Relaxed point defects in In4As3P (P-43m)

Each is one defect in a periodic cell, named by the atoms that it adds and removes. Nearby atoms may have rearranged, and its site needn't be the most stable one. Unless it was free, the lattice is the bulk crystal's, which may come from another functional.

One interstitial Fe atom (As18FeIn24P6, charge +2, atomic moments summing to 3.6 μB), loosely relaxed in r2SCAN+rVV10:
49
Lattice="-6.032 -6.032 6.032 -6.032 6.032 6.032 -6.032 0 -12.0639" pbc="T T T"
As -9.041 -0.04 -9.051
In -7.536 1.462 -7.529
P -6.016 0.015 -6.06
As -9.062 2.997 -6.062
As -9.033 -3.074 -5.996
P -12.049 -0.031 -6.024
In -10.711 -4.548 -4.552
In -7.516 -1.406 -4.573
In -10.575 1.467 -4.576
In -4.532 1.465 -4.558
As -3.006 -0.031 -3.056
As -12.034 3.037 -3.07
As -12.103 -2.995 -2.987
As -9.049 0.021 -3.008
In -13.547 1.514 -1.609
In -10.552 -1.499 -1.503
In -4.484 -1.471 -1.464
In -7.467 1.459 -1.492
In -10.595 4.55 -1.499
As -8.987 3.051 -0.068
As -9.047 -2.999 0.023
P -6.016 -0.034 -0.012
P -12.097 0.051 0.054
In -13.55 -1.617 1.504
In -7.464 -1.506 1.493
Fe -13.414 1.478 1.453
In -10.388 1.493 1.462
In -4.532 1.455 1.476
In -7.471 4.53 1.485
As -6.021 -3.063 3.024
As -12.013 -3.042 3.027
As -15.051 0.038 2.956
As -8.993 -0.032 3.026
As -12.07 2.965 2.968
As -5.998 2.996 3.005
In -7.542 -4.565 4.537
In -10.557 -1.483 4.55
In -4.571 -1.491 4.527
In -7.462 1.468 4.54
In -13.552 1.464 4.635
As -9.049 -3.036 6.025
P -12.039 -0.018 6.031
As -9.038 2.964 6.005
P -6.062 6.011 6.005
In -7.526 -1.496 7.493
In -10.572 1.474 7.508
In -7.54 4.534 7.479
As -9.051 -0.022 9.028
In -10.582 -1.478 10.572

One interstitial Fe atom (As18FeIn24P6, charge +4, atomic moments summing to 3.7 μB), loosely relaxed in r2SCAN+rVV10:
49
Lattice="-6.032 -6.032 6.032 -6.032 6.032 6.032 -6.032 0 -12.0639" pbc="T T T"
In -7.547 1.451 -7.568
P -6.008 0.022 -6.095
As -9.083 2.966 -6.101
As -8.972 -3.109 -5.987
P -12.065 -0.054 -6.028
In -10.739 -4.56 -4.569
In -7.519 -1.339 -4.582
In -10.581 1.446 -4.596
In -4.533 1.454 -4.564
As -3.026 -0.064 -3.071
As -12.024 3.037 -3.11
As -12.112 -3.004 -3.008
As -9.074 0.02 -3.007
As -5.985 2.969 -3.015
In -13.539 1.495 -1.681
In -10.563 -1.518 -1.514
In -4.494 -1.479 -1.457
In -7.47 1.442 -1.503
In -10.611 4.505 -1.487
In -7.524 -4.554 -1.379
As -8.983 3.03 -0.082
As -9.068 -3.006 0.022
P -6.039 -0.062 -0.025
P -12.144 0.064 0.058
Fe -13.535 1.44 1.447
In -13.552 -1.672 1.457
In -7.485 -1.516 1.488
In -4.558 1.428 1.457
In -10.395 1.49 1.454
In -7.483 4.517 1.468
As -15.019 0.029 2.919
As -12.127 2.933 2.905
As -6.04 -3.099 3.013
As -3.015 -0.069 2.994
As -9.011 -0.043 3.018
As -6.009 2.977 2.991
In -7.57 -4.589 4.528
In -10.571 -1.484 4.546
In -4.63 -1.475 4.477
In -7.462 1.451 4.531
In -4.575 4.551 4.52
As -9.076 -3.059 6.009
P -12.054 -0.03 6.018
As -9.051 2.938 5.984
P -6.07 5.999 5.988
In -7.546 -1.52 7.472
In -10.588 1.461 7.486
In -7.55 4.519 7.452
As -9.069 -0.044 9.004

One interstitial Fe atom (As18FeIn24P6, atomic moments summing to 2.1 μB), loosely relaxed in r2SCAN+rVV10:
49
Lattice="-6.032 -6.032 6.032 -6.032 6.032 6.032 -6.032 0 -12.0639" pbc="T T T"
In -7.507 1.452 -7.553
As -9.095 2.932 -6.083
As -8.99 -2.989 -6.001
P -6.019 0.019 -6.04
In -10.605 -4.594 -4.597
In -10.596 1.435 -4.552
In -4.546 1.497 -4.551
In -7.487 -1.426 -4.516
As -12.055 3.021 -3.05
As -12.063 -3.035 -3.043
As -6.025 -2.986 -2.987
As -9.06 0.006 -2.985
As -3.025 -0.006 -3.034
As -6.044 3 -3.007
In -13.58 1.456 -1.617
In -16.602 -1.457 -1.471
In -10.629 -1.476 -1.48
In -4.542 -1.453 -1.458
In -7.522 1.482 -1.456
In -10.592 4.552 -1.498
In -7.516 -4.498 -1.434
As -9.067 -2.972 0.023
P -6.033 0.01 0.027
P -0.041 -0.01 -0.023
As -9.043 3.046 -0.003
P -12.045 0.046 0.057
Fe -13.929 0.942 0.955
In -13.607 -1.629 1.449
In -7.512 -1.469 1.504
In -10.552 1.53 1.514
In -4.552 1.486 1.504
In -7.505 4.551 1.486
As -6.035 -3.04 3.01
As -15.032 0.032 3.044
As -9.038 0.014 3.033
As -3.023 -0.035 3.011
As -6.025 3.029 3.027
In -7.545 -4.555 4.525
In -10.603 -1.462 4.531
In -4.555 -1.521 4.546
In -7.491 1.481 4.553
As -9.084 -3.035 5.998
P -12.077 0.005 6.026
P -6.037 -0.036 6.027
As -9.049 3.003 6.016
In -7.528 -1.533 7.471
In -10.593 1.481 7.483
In -7.535 4.531 7.495
As -9.074 -0.039 8.972

One interstitial Fe atom (As18FeIn24P6, charge -2, atomic moments summing to 1.9 μB), loosely relaxed in r2SCAN+rVV10:
49
Lattice="-6.032 -6.032 6.032 -6.032 6.032 6.032 -6.032 0 -12.0639" pbc="T T T"
In -7.531 1.341 -7.59
In -10.548 -1.587 -7.49
P -6.01 -0.062 -6.092
As -9.15 2.721 -6.113
As -8.99 -3.119 -5.985
In -10.802 -4.553 -4.551
In -7.543 -1.461 -4.567
In -10.654 1.316 -4.554
In -4.572 1.438 -4.598
As -3.04 -0.067 -3.111
As -12.031 3.057 -3.119
As -12.182 -2.957 -2.996
As -6.046 -2.989 -3.016
As -9.08 -0.046 -2.964
As -6.018 2.951 -2.999
In -13.591 1.454 -1.773
In -10.506 4.545 -1.556
In -7.578 -4.488 -1.486
In -4.554 -1.462 -1.489
In -7.53 1.446 -1.456
In -10.71 -1.424 -1.426
In -15.849 -0.79 -0.769
P -0.147 0.016 -0.072
As -9.12 -2.976 0.009
P -6.057 -0.026 0.027
P -12.14 0.136 0.025
As -9.004 3.035 0.001
Fe -14.183 0.555 0.725
In -13.67 -1.795 1.452
In -7.56 -1.489 1.504
In -10.569 1.516 1.467
In -7.396 4.434 1.544
In -4.657 1.505 1.562
As -6.051 -3.048 2.98
As -3.061 -0.105 2.956
As -9.039 0.042 3.024
As -15.111 0.118 2.97
As -5.784 3.202 3.203
In -7.608 -4.572 4.446
In -7.384 1.535 4.44
In -10.606 -1.446 4.528
As -9.058 2.962 5.929
As -9.156 -3.102 5.955
P -6.079 -0.108 5.98
P -12.159 -0.009 5.97
In -7.625 -1.548 7.393
In -10.66 1.49 7.376
In -7.571 4.515 7.41
As -9.151 -0.028 8.817

One interstitial Fe atom (As18FeIn24P6, charge -4, atomic moments summing to 1.8 μB), loosely relaxed in r2SCAN+rVV10:
49
Lattice="-6.032 -6.032 6.032 -6.032 6.032 6.032 -6.032 0 -12.0639" pbc="T T T"
In -7.42 1.375 -7.735
In -10.517 -1.62 -7.407
As -8.988 2.74 -6.189
P -6.042 -0.044 -6.1
As -8.866 -3.187 -6.043
In -10.969 -4.784 -4.704
In -10.487 1.29 -4.662
In -4.545 1.466 -4.686
In -7.575 -1.459 -4.555
As -11.841 3.166 -3.355
As -3.079 -0.071 -3.17
As -11.977 -2.975 -3.079
As -6.048 -2.97 -2.988
As -5.993 2.937 -3.03
As -9.162 -0.137 -2.902
In -13.377 1.685 -1.872
In -4.559 -1.457 -1.492
In -7.546 1.417 -1.536
In -10.546 4.52 -1.49
In -7.477 -4.501 -1.383
In -11.002 -1.27 -1.188
In -15.828 -0.778 -0.736
As -9.116 -2.932 -0.075
P -6.059 -0.018 0.002
As -9.001 2.986 -0.005
P -12.54 0.434 0.224
Fe -14.548 0.653 1.021
In -7.568 -1.509 1.467
In -10.621 1.515 1.465
In -13.727 -1.724 1.566
In -4.658 1.467 1.565
In -7.403 4.383 1.562
As -6.034 -3.015 2.983
As -3.045 -0.127 2.951
As -9.071 0.005 3.01
As -15.059 0.062 3.199
As -5.781 3.155 3.207
In -7.659 -4.541 4.369
In -7.418 1.516 4.419
In -10.587 -1.505 4.554
P -6.314 5.855 5.642
As -9.102 2.919 5.923
As -9.116 -3.104 6.011
P -6.078 -0.075 5.963
P -12.075 -0.077 6.063
In -7.602 4.523 7.322
In -7.538 -1.562 7.46
In -10.612 1.441 7.477
As -8.982 0.037 8.916

One interstitial Fe atom (As18FeIn24P6, charge -3, atomic moments summing to 1.2 μB), loosely relaxed in r2SCAN+rVV10:
49
Lattice="-6.032 -6.032 6.032 -6.032 6.032 6.032 -6.032 0 -12.0639" pbc="T T T"
In -7.507 1.328 -7.636
In -10.559 -1.601 -7.461
P -5.999 -0.046 -6.09
As -9.106 2.7 -6.127
As -8.925 -3.079 -6.021
In -10.744 -4.537 -4.613
In -10.628 1.317 -4.559
In -4.547 1.449 -4.612
In -7.52 -1.437 -4.547
As -3.048 -0.092 -3.132
As -12.027 3.05 -3.129
As -12.134 -2.969 -3.026
As -6.04 -3.009 -3.02
As -6.005 2.944 -3.007
As -9.122 -0.086 -2.938
In -13.571 1.437 -1.747
In -10.521 4.543 -1.562
In -7.576 -4.502 -1.479
In -4.563 -1.473 -1.493
In -7.544 1.436 -1.49
In -10.814 -1.394 -1.337
In -15.875 -0.813 -0.729
P -0.175 0.04 -0.094
As -9.11 -2.954 -0.005
P -6.055 -0.014 0.015
As -8.99 3.043 -0.016
P -12.267 0.162 0.091
Fe -14.308 0.557 0.81
In -10.574 1.511 1.419
In -13.671 -1.791 1.474
In -7.547 -1.487 1.496
In -7.373 4.43 1.532
In -4.645 1.506 1.552
As -6.048 -3.05 2.978
As -3.081 -0.12 2.954
As -9.046 0.044 3.004
As -15.101 0.091 2.999
As -5.779 3.195 3.2
In -7.634 -4.578 4.416
In -7.393 1.535 4.428
In -10.61 -1.444 4.522
As -9.148 -3.091 5.946
As -9.044 2.976 5.927
P -6.086 -0.092 5.982
P -12.129 0.003 5.985
In -7.61 -1.549 7.407
In -10.624 1.496 7.393
In -7.556 4.532 7.413
As -9.145 -0.044 8.853

One interstitial Fe atom (As18FeIn24P6, charge -1, atomic moments summing to 2.7 μB), loosely relaxed in r2SCAN+rVV10:
49
Lattice="-6.032 -6.032 6.032 -6.032 6.032 6.032 -6.032 0 -12.0639" pbc="T T T"
In -7.552 1.347 -7.591
P -6.036 -0.041 -6.072
As -9.163 2.78 -6.14
As -9.031 -3.054 -6.021
In -7.53 -1.479 -4.553
In -10.636 1.332 -4.575
In -4.564 1.437 -4.58
In -10.788 -4.536 -4.532
As -3.034 -0.078 -3.107
As -12.014 3.038 -3.105
As -12.17 -2.969 -2.976
As -6.041 -2.992 -3.001
As -9.08 -0.043 -2.986
As -6.014 2.974 -3.017
In -13.584 1.455 -1.765
In -7.546 -4.524 -1.484
In -4.546 -1.455 -1.473
In -7.525 1.455 -1.486
In -10.555 4.536 -1.506
In -10.679 -1.44 -1.431
In -15.912 -0.755 -0.777
As -9.11 -3.011 -0.012
P -6.058 -0.014 0.013
P -0.162 0.029 -0.021
As -9.014 3.019 -0.007
P -12.127 0.077 0.076
Fe -14.239 0.712 0.737
In -13.659 -1.786 1.409
In -7.552 -1.506 1.466
In -10.56 1.525 1.496
In -4.66 1.515 1.549
In -7.403 4.42 1.544
As -3.066 -0.095 2.943
As -6.059 -3.066 2.966
As -15.069 0.027 2.986
As -9.025 0.021 3
As -5.786 3.199 3.201
In -7.393 1.534 4.424
In -7.606 -4.582 4.451
In -4.573 -1.549 4.523
In -10.596 -1.439 4.52
As -9.153 -3.1 5.945
As -9.058 2.948 5.932
P -6.089 -0.09 5.981
P -12.139 -0.028 5.989
In -7.605 -1.576 7.386
In -10.636 1.472 7.396
In -7.579 4.483 7.432
As -9.118 -0.052 8.841

One interstitial Fe atom (As18FeIn24P6, charge +1, atomic moments summing to 2.8 μB), loosely relaxed in r2SCAN+rVV10:
49
Lattice="-6.032 -6.032 6.032 -6.032 6.032 6.032 -6.032 0 -12.0639" pbc="T T T"
As -9.044 -0.025 -9.049
In -10.574 -1.5 -7.515
In -7.529 1.472 -7.522
P -6.023 0.007 -6.055
As -9.03 -3.067 -5.989
P -12.06 -0.032 -6.029
As -9.08 2.981 -6.047
In -7.516 -1.418 -4.557
In -10.606 1.468 -4.559
In -4.556 1.473 -4.551
In -10.671 -4.558 -4.549
As -12.09 -3.005 -2.999
As -6.054 -3.003 -3.01
As -9.053 0.026 -3.014
As -3.009 -0.014 -3.048
As -12.049 3.042 -3.043
As -6.013 2.996 -3.001
In -13.553 1.498 -1.582
In -10.521 -1.52 -1.514
In -4.489 -1.479 -1.472
In -7.481 1.457 -1.477
In -10.571 4.56 -1.495
As -9.042 -3.023 0.026
P -12.097 -0.062 -0.017
P -6.013 -0.029 -0.005
As -9.006 3.037 -0.04
Fe -13.147 1.43 1.277
In -13.578 -1.591 1.497
In -7.479 -1.501 1.488
In -10.45 1.518 1.493
In -4.543 1.464 1.482
In -7.483 4.541 1.48
As -6.02 -3.043 3.026
As -15.061 0.03 2.968
As -9.012 -0.021 3.017
As -6.012 3.007 3.01
In -7.534 -4.558 4.537
In -10.567 -1.484 4.543
In -7.477 1.466 4.541
In -13.55 1.475 4.591
As -9.054 -3.034 6.026
P -12.05 -0.012 6.019
As -9.035 2.974 6.017
P -6.058 6.016 6.01
In -7.529 -1.496 7.503
In -10.587 1.477 7.503
In -7.534 4.54 7.49
As -9.062 -0.015 9.025
In -10.579 -1.48 10.58

One interstitial Fe atom (As18FeIn24P6, charge +3, atomic moments summing to 4.3 μB), loosely relaxed in r2SCAN+rVV10:
49
Lattice="-6.032 -6.032 6.032 -6.032 6.032 6.032 -6.032 0 -12.0639" pbc="T T T"
As -9.031 -0.047 -9.053
In -7.53 1.458 -7.541
P -6 0.029 -6.068
As -9.066 2.989 -6.083
As -8.977 -3.087 -5.986
P -12.047 -0.034 -6.022
In -10.723 -4.548 -4.552
In -7.509 -1.357 -4.559
In -10.568 1.462 -4.587
In -4.525 1.462 -4.542
As -3.01 -0.043 -3.051
As -12.016 3.052 -3.095
As -12.104 -2.988 -2.993
As -9.06 0.036 -2.993
In -13.528 1.499 -1.662
In -10.549 -1.507 -1.501
In -4.486 -1.475 -1.453
In -7.456 1.458 -1.488
In -10.603 4.512 -1.462
In -7.512 -4.545 -1.354
As -8.969 3.046 -0.057
As -9.054 -2.988 0.046
P -6.016 -0.038 -0.011
P -12.13 0.081 0.069
In -13.538 -1.659 1.476
In -7.461 -1.493 1.505
In -4.533 1.449 1.479
Fe -13.521 1.462 1.47
In -10.389 1.493 1.469
In -7.464 4.535 1.495
As -15.012 0.047 2.944
As -12.102 2.95 2.94
As -6.023 -3.071 3.027
As -12.007 -3.04 3.034
As -8.999 -0.029 3.034
As -5.995 2.994 3.006
In -7.553 -4.566 4.538
In -4.589 -1.475 4.505
In -7.457 1.468 4.536
In -10.558 -1.478 4.557
As -9.058 -3.041 6.024
P -12.035 -0.014 6.04
As -9.034 2.959 6.001
P -6.054 6.017 5.997
In -7.532 -1.5 7.477
In -10.568 1.482 7.508
In -7.54 4.541 7.463
As -9.056 -0.03 9.016
In -10.584 -1.477 10.566
